Relaxed point defects in Co5Ga3 (Cmmm)

Each is one defect in a periodic cell, named by the atoms that it adds and removes. Nearby atoms may have rearranged, and its site needn't be the most stable one. Unless it was free, the lattice is the bulk crystal's, which may come from another functional.

One interstitial H atom (Co30Ga18H, net moment 37.1 μB), relaxed in r2SCAN with the lattice free:
49
Lattice="0.0058 0 8.1037 -4.0537 -8.5157 4.0489 16.2148 17.0314 -16.1957" pbc="T T T"
Ga 12.16 11.354 -12.144
Co 14.164 12.787 -12.144
Co 16.213 17.025 -12.141
Ga 10.151 8.513 -10.116
Co 12.152 9.907 -10.122
Ga 14.155 14.197 -10.112
Co 8.109 5.698 -8.096
Co 10.13 7.094 -8.096
Co 10.132 9.914 -8.083
Ga 12.164 11.354 -8.086
Co 14.181 12.78 -8.091
Co 8.098 4.286 -6.073
Ga 6.097 5.68 -6.067
Co 8.098 7.07 -6.069
Ga 10.153 8.505 -6.073
Co 12.152 9.905 -6.061
Ga 14.156 14.198 -6.072
Ga 6.078 2.839 -5.979
Co 10.156 9.89 -4.053
Co 6.079 4.279 -4.034
Co 8.105 5.684 -4.043
Co 10.13 7.101 -4.042
Ga 6.059 2.839 -2.058
Co 4.048 1.446 -2.026
Co 4.048 4.232 -2.026
Co 8.098 4.288 -2.012
Ga 6.099 5.689 -2.024
Co 8.103 7.074 -2.019
Co 2.023 -1.416 0.002
Co 0.002 -0.021 0.002
Ga 4.05 -0.001 0.003
Co 2.002 1.406 0.002
Co 3.9 2.839 -0.015
Co 6.102 4.303 -0.004
H 5.582 2.839 0.205
Co -0.01 -1.393 2.029
Ga 1.994 -0.004 2.035
Co 4.055 1.45 2.029
Co 4.055 4.227 2.029
Ga -0.003 -2.837 4.052
Co 2.022 -1.423 4.056
Ga 4.049 -0.002 4.055
Co 2.02 1.414 4.055
Co 4.05 2.839 4.055
Ga -2.012 -5.677 6.091
Co -0.004 -1.396 6.078
Ga 1.995 -0.005 6.075
Ga -0.005 -2.836 8.104
Ga -2.012 -5.677 10.115
